Relaxed structures from a DFT study of Pt(MeCp)Me3 adsorbed on Si(110), with one H on each top Si atom

They can include metastable forms and reference structures, such as a clean host or a free molecule. Learned potentials proposed many of the starting structures, and made any amorphous part.

A slab (C9H40PtSi60), relaxed in r2SCAN+rVV10 with the first 24 atoms held:
110
Lattice="11.531 0 0 0 10.8715 0 0 0 31" pbc="T T F"
H 0 0.874 5
H 3.844 0.874 5
H 7.687 0.874 5
H 1.922 3.203 5
H 5.766 3.203 5
H 9.609 3.203 5
H 0 6.309 5
H 3.844 6.309 5
H 7.687 6.309 5
H 1.922 8.639 5
H 5.766 8.639 5
H 9.609 8.639 5
Si 0 0 6.214
Si 3.844 0 6.214
Si 7.687 0 6.214
Si 1.922 4.077 6.214
Si 5.766 4.077 6.214
Si 9.609 4.077 6.214
Si 0 5.436 6.214
Si 3.844 5.436 6.214
Si 7.687 5.436 6.214
Si 1.922 9.513 6.214
Si 5.766 9.513 6.214
Si 9.609 9.513 6.214
Si 0 1.359 8.129
Si 3.844 1.359 8.129
Si 7.687 1.359 8.129
Si 1.922 2.718 8.128
Si 5.765 2.718 8.127
Si 9.609 2.718 8.129
Si 0 6.796 8.129
Si 3.844 6.796 8.128
Si 7.687 6.796 8.127
Si 1.922 8.154 8.129
Si 5.765 8.155 8.131
Si 9.608 8.154 8.129
Si 3.845 0 10.049
Si 7.685 0.001 10.048
Si 1.922 4.078 10.046
Si 5.765 4.079 10.044
Si 9.608 4.078 10.048
Si -0.001 5.436 10.048
Si 3.844 5.438 10.047
Si 7.686 5.438 10.045
Si 1.922 9.513 10.049
Si 9.607 9.513 10.048
Si 11.53 10.87 10.047
Si 5.765 9.511 10.054
Si 3.846 1.363 11.966
Si 7.685 1.363 11.966
Si 11.528 1.357 11.966
Si 1.919 2.715 11.962
Si 5.765 2.728 11.967
Si 9.609 2.719 11.967
Si 3.843 6.794 11.97
Si 7.686 6.792 11.968
Si 11.529 6.795 11.968
Si 1.921 8.153 11.969
Si 5.766 8.156 11.979
Si 9.607 8.153 11.967
Si 1.913 4.08 13.87
Si 5.767 4.096 13.881
Si 9.609 4.079 13.883
Si 3.832 5.425 13.881
Si 7.695 5.431 13.883
Si 11.526 5.427 13.877
Si 1.921 9.521 13.878
Si 5.765 9.527 13.894
Si 9.608 9.52 13.878
Si 3.84 10.868 13.878
Si 7.691 10.868 13.877
Si 11.53 10.863 13.879
H 3.82 0.878 15.087
H 7.714 0.881 15.083
H 11.529 0.865 15.092
H 1.901 3.201 15.081
H 5.765 3.196 15.073
H 9.617 3.202 15.093
H 0.002 6.297 15.093
H 3.803 6.307 15.087
H 7.715 6.326 15.077
H 9.604 8.649 15.093
H 1.925 8.651 15.094
H 5.765 8.655 15.11
H 3.827 3.097 16.55
H 5.695 5.991 16.468
H 5.92 1.297 16.629
H 7.426 3.38 16.735
H 8.132 4.884 17.362
C 5.841 6.164 17.535
C 4.05 3.113 17.605
C 7.605 3.97 17.637
H 5.053 0.162 17.659
C 5.66 1.072 17.663
H 6.79 6.68 17.681
H 5.032 6.794 17.912
H 6.58 0.857 18.208
C 4.907 2.198 18.286
H 8.231 3.396 18.324
H 2.81 4.814 18.372
Pt 5.794 4.361 18.531
C 3.495 4.006 18.577
H 7.841 5.719 19.545
C 4.899 2.542 19.668
C 4.013 3.656 19.845
C 6.901 5.354 19.957
H 6.327 6.2 20.336
H 5.439 2.026 20.446
H 3.79 4.146 20.78
H 7.115 4.663 20.774

A slab (C9H40PtSi60), relaxed in r2SCAN+rVV10 with the first 24 atoms held:
110
Lattice="11.531 0 0 0 10.8715 0 0 0 31" pbc="T T F"
H 0 0.874 5
H 3.844 0.874 5
H 7.687 0.874 5
H 1.922 3.203 5
H 5.766 3.203 5
H 9.609 3.203 5
H 0 6.309 5
H 3.844 6.309 5
H 7.687 6.309 5
H 1.922 8.639 5
H 5.766 8.639 5
H 9.609 8.639 5
Si 0 0 6.214
Si 3.844 0 6.214
Si 7.687 0 6.214
Si 1.922 4.077 6.214
Si 5.766 4.077 6.214
Si 9.609 4.077 6.214
Si 0 5.436 6.214
Si 3.844 5.436 6.214
Si 7.687 5.436 6.214
Si 1.922 9.513 6.214
Si 5.766 9.513 6.214
Si 9.609 9.513 6.214
Si 0 1.36 8.128
Si 3.843 1.36 8.129
Si 7.687 1.36 8.128
Si 1.921 2.718 8.131
Si 5.765 2.718 8.129
Si 9.608 2.718 8.129
Si 0 6.795 8.128
Si 3.843 6.795 8.127
Si 7.686 6.795 8.13
Si 1.921 8.153 8.127
Si 5.765 8.155 8.13
Si 9.609 8.154 8.129
Si 0.001 0.003 10.048
Si 7.686 0.001 10.047
Si 5.764 4.075 10.048
Si 9.608 4.076 10.048
Si 0 5.434 10.046
Si 3.842 5.434 10.044
Si 7.686 5.434 10.048
Si 1.921 9.515 10.044
Si 5.764 9.515 10.049
Si 9.609 9.515 10.046
Si 3.841 0.004 10.05
Si 1.921 4.075 10.054
Si 0.002 1.362 11.97
Si 3.839 1.359 11.975
Si 7.685 1.358 11.968
Si 1.921 2.729 11.988
Si 5.763 2.716 11.969
Si 9.607 2.717 11.969
Si 3.844 6.794 11.96
Si 7.685 6.793 11.967
Si 11.529 6.795 11.963
Si 1.921 8.153 11.959
Si 5.764 8.154 11.966
Si 9.607 8.152 11.962
Si 1.922 4.106 13.903
Si 5.763 4.086 13.877
Si 9.607 4.086 13.878
Si 3.852 5.441 13.878
Si 7.685 5.427 13.879
Si 11.521 5.439 13.881
Si 1.919 9.513 13.874
Si 5.766 9.512 13.884
Si 9.602 9.517 13.872
Si 3.845 10.855 13.883
Si 7.683 10.862 13.879
Si 11.527 10.858 13.875
H 3.848 0.862 15.093
H 7.688 0.862 15.094
H 11.519 0.861 15.089
H 1.921 3.229 15.115
H 5.76 3.215 15.093
H 9.611 3.214 15.093
H 3.887 6.339 15.07
H 7.685 6.301 15.093
H 11.484 6.334 15.078
H 1.91 8.622 15.075
H 5.771 8.637 15.095
H 9.596 8.636 15.081
H 1.891 6.335 16.456
H 11.489 9.128 16.598
H 2.04 0.09 16.669
H 3.57 8.908 16.775
H 4.312 7.43 17.418
C 2.02 6.123 17.518
C 1.772 0.312 17.703
H 1.152 1.212 17.694
H 2.97 5.608 17.665
C 3.759 8.331 17.684
C 0.184 9.125 17.653
H 1.209 5.479 17.863
H 2.688 0.541 18.25
C 1.036 10.048 18.327
H 10.497 7.41 18.428
H 4.361 8.927 18.374
Pt 1.95 7.898 18.562
C 11.176 8.225 18.628
H 4.007 6.54 19.559
C 1.041 9.703 19.709
C 0.169 8.58 19.892
C 3.061 6.889 19.973
H 2.493 6.03 20.335
H 1.58 10.226 20.484
H 3.264 7.568 20.802
H 11.491 8.087 20.828

A slab (C9H40PtSi60), relaxed in r2SCAN+rVV10 with the first 24 atoms held:
110
Lattice="11.531 0 0 0 10.8715 0 0 0 31" pbc="T T F"
H 0 0.874 5
H 3.844 0.874 5
H 7.687 0.874 5
H 1.922 3.203 5
H 5.766 3.203 5
H 9.609 3.203 5
H 0 6.309 5
H 3.844 6.309 5
H 7.687 6.309 5
H 1.922 8.639 5
H 5.766 8.639 5
H 9.609 8.639 5
Si 0 0 6.214
Si 3.844 0 6.214
Si 7.687 0 6.214
Si 1.922 4.077 6.214
Si 5.766 4.077 6.214
Si 9.609 4.077 6.214
Si 0 5.436 6.214
Si 3.844 5.436 6.214
Si 7.687 5.436 6.214
Si 1.922 9.513 6.214
Si 5.766 9.513 6.214
Si 9.609 9.513 6.214
Si 0 1.361 8.127
Si 3.845 1.36 8.127
Si 7.688 1.359 8.13
Si 1.923 2.719 8.13
Si 5.766 2.719 8.129
Si 9.609 2.719 8.129
Si 0 6.794 8.13
Si 3.844 6.794 8.13
Si 7.688 6.794 8.129
Si 1.922 8.152 8.125
Si 5.766 8.154 8.129
Si 9.609 8.153 8.128
Si 0 0 10.044
Si 3.845 0 10.045
Si 5.765 4.077 10.049
Si 9.61 4.077 10.05
Si 7.688 5.435 10.049
Si 1.923 9.514 10.039
Si 5.766 9.512 10.049
Si 9.609 9.513 10.047
Si 7.687 0.001 10.05
Si 1.923 4.075 10.052
Si 0.002 5.436 10.05
Si 3.844 5.436 10.051
Si 0 1.356 11.964
Si 3.846 1.353 11.968
Si 7.687 1.362 11.97
Si 1.924 2.714 11.972
Si 5.764 2.72 11.97
Si 9.611 2.718 11.97
Si 0.004 6.798 11.97
Si 3.843 6.798 11.97
Si 7.687 6.794 11.969
Si 1.924 8.161 11.959
Si 5.767 8.155 11.97
Si 9.609 8.152 11.965
Si 1.923 4.08 13.885
Si 5.764 4.088 13.882
Si 9.611 4.086 13.881
Si 0.004 5.427 13.88
Si 3.841 5.43 13.883
Si 7.688 5.428 13.881
Si 1.928 9.525 13.87
Si 5.769 9.517 13.886
Si 9.604 9.52 13.874
Si 3.852 10.865 13.884
Si 7.686 10.866 13.881
Si 11.529 10.859 13.875
H 3.859 0.886 15.081
H 7.693 0.865 15.098
H 11.52 0.879 15.074
H 1.922 3.207 15.1
H 5.763 3.214 15.095
H 9.614 3.212 15.095
H 0.004 6.298 15.096
H 3.838 6.305 15.097
H 7.69 6.302 15.094
H 1.925 8.616 15.053
H 5.779 8.638 15.095
H 9.59 8.639 15.083
H 0.042 8.444 16.426
H 1.847 0.576 16.577
H 3.541 8.761 16.638
H 10.475 0.099 17.13
H 4.247 10.244 17.316
C 0.208 8.466 17.491
C 3.734 9.313 17.56
C 1.998 0.665 17.654
H 2.948 1.168 17.837
H 1.597 6.747 17.829
H 9.176 10.065 17.904
H 1.19 1.264 18.084
C 10.18 10.47 18.055
C 1.005 7.551 18.241
H 4.375 8.716 18.211
C 11.132 9.381 18.411
Pt 1.937 9.664 18.504
H 10.123 0.349 18.845
H 4.012 0.062 19.578
C 0.916 7.898 19.611
C 0.047 9.036 19.712
C 3.101 10.499 19.986
H 1.4 7.39 20.43
H 2.531 0.407 20.495
H 11.295 9.54 20.624
H 3.369 9.718 20.699

A slab (C9H40PtSi60), relaxed in r2SCAN+rVV10 with the first 24 atoms held:
110
Lattice="11.531 0 0 0 10.8715 0 0 0 31" pbc="T T F"
H 0 0.874 5
H 3.844 0.874 5
H 7.687 0.874 5
H 1.922 3.203 5
H 5.766 3.203 5
H 9.609 3.203 5
H 0 6.309 5
H 3.844 6.309 5
H 7.687 6.309 5
H 1.922 8.639 5
H 5.766 8.639 5
H 9.609 8.639 5
Si 0 0 6.214
Si 3.844 0 6.214
Si 7.687 0 6.214
Si 1.922 4.077 6.214
Si 5.766 4.077 6.214
Si 9.609 4.077 6.214
Si 0 5.436 6.214
Si 3.844 5.436 6.214
Si 7.687 5.436 6.214
Si 1.922 9.513 6.214
Si 5.766 9.513 6.214
Si 9.609 9.513 6.214
Si 0 1.36 8.13
Si 3.845 1.36 8.129
Si 7.687 1.359 8.129
Si 1.923 2.717 8.13
Si 5.766 2.718 8.129
Si 9.609 2.717 8.129
Si 0 6.796 8.126
Si 3.845 6.795 8.129
Si 7.688 6.795 8.13
Si 1.923 8.154 8.125
Si 5.766 8.155 8.131
Si 9.609 8.155 8.128
Si 5.766 4.075 10.049
Si 9.61 4.074 10.049
Si 0 5.433 10.04
Si 3.844 5.433 10.046
Si 7.688 5.434 10.049
Si 1.923 9.517 10.039
Si 9.61 9.516 10.046
Si 0.001 0.004 10.052
Si 3.844 0.004 10.051
Si 7.688 0.004 10.051
Si 1.922 4.074 10.05
Si 5.766 9.516 10.051
Si 1.922 8.149 11.947
Si 0.001 1.359 11.979
Si 3.842 1.364 11.973
Si 7.69 1.364 11.972
Si 1.921 2.727 11.981
Si 5.766 2.721 11.972
Si 9.613 2.726 11.977
Si 0 6.79 11.954
Si 3.845 6.792 11.964
Si 7.688 6.793 11.97
Si 5.766 8.152 11.968
Si 9.61 8.151 11.959
Si 1.921 4.099 13.895
Si 5.768 4.089 13.883
Si 9.616 4.095 13.892
Si 0.002 5.447 13.879
Si 3.848 5.435 13.883
Si 7.691 5.431 13.886
Si 1.925 9.509 13.856
Si 5.766 9.52 13.88
Si 9.603 9.513 13.872
Si 0 10.851 13.887
Si 3.842 10.859 13.879
Si 7.687 10.864 13.879
H 1.939 8.603 15.044
H 0.008 0.842 15.109
H 3.83 0.852 15.1
H 7.693 0.859 15.097
H 1.917 3.217 15.102
H 5.764 3.215 15.096
H 9.616 3.209 15.095
H 3.865 6.324 15.086
H 7.684 6.312 15.095
H 0.002 6.367 15.056
H 5.766 8.649 15.096
H 9.583 8.623 15.074
H 0.048 8.842 16.43
H 1.833 5.982 16.584
H 9.931 5.754 16.776
H 11.016 4.405 17.178
H 2.861 8.386 17.23
C 11.528 8.703 17.498
H 1.635 4.558 17.63
C 10.456 5.247 17.588
C 1.752 5.642 17.619
H 2.654 10.064 17.718
H 9.348 8.374 17.862
C 2.527 9.029 18.046
H 2.666 5.904 18.159
H 9.728 4.87 18.309
C 10.345 8.479 18.263
C 1.104 8.766 18.407
Pt 0.169 6.611 18.503
H 3.183 8.863 18.901
H 0.323 4.164 19.531
C 10.704 8.383 19.63
C 0.595 8.559 19.714
C 0.356 5.164 19.96
H 1.306 5.298 20.48
H 10.031 8.225 20.457
H 1.184 8.552 20.619
H 11.064 5.273 20.668
